Relaxed surfaces of Sc2CuSb4 (P-4m2)

Miller indices refer to the conventional cell with roughly a = 4.2 Å, c = 9.1 Å. A slab's termination, or an adsorbate's site, needn't be the most stable one. Unless it was free, the lattice is the bulk crystal's, which may come from another functional.

A (001) slab with O added as an adsorbate (2 Cu, 1 O, 8 Sb and 4 Sc atoms), relaxed in r2SCAN with the first 8 atoms held:
15
Lattice="4.2325 4.2325 0 -4.2325 4.2325 0 0 0 21.5778" pbc="T T F"
Sb -2.116 2.116 5.721
Sb 2.116 2.116 5.721
Sb 0 0 6.319
Sb 0 4.232 6.319
Sc 0 2.116 8.559
Sc 0 6.349 8.559
Sb -2.116 4.232 9.37
Sb 2.116 4.232 9.37
Cu -0.004 0.093 10.806
Cu -0.004 4.143 10.806
Sb -0.42 6.351 12.305
Sb 0.536 2.118 12.481
Sc -2.148 3.83 12.466
Sc 2.084 4.639 12.466
O -1.534 2.118 13.219

A (001) slab (2 Cu, 8 Sb and 4 Sc atoms), relaxed in r2SCAN with the first 8 atoms held:
14
Lattice="4.2325 4.2325 0 -4.2325 4.2325 0 0 0 21.5778" pbc="T T F"
Sb -2.116 2.116 5.721
Sb 2.116 2.116 5.721
Sb 0 0 6.319
Sb 0 4.232 6.319
Sc 0 2.116 8.559
Sc 0 6.349 8.559
Sb -2.116 4.232 9.37
Sb 2.116 4.232 9.37
Cu -0.003 0.004 10.795
Cu -0.003 4.232 10.795
Sc -2.121 4.224 12.42
Sc 2.111 4.245 12.42
Sb 0.002 2.118 12.466
Sb -0.011 6.351 12.467
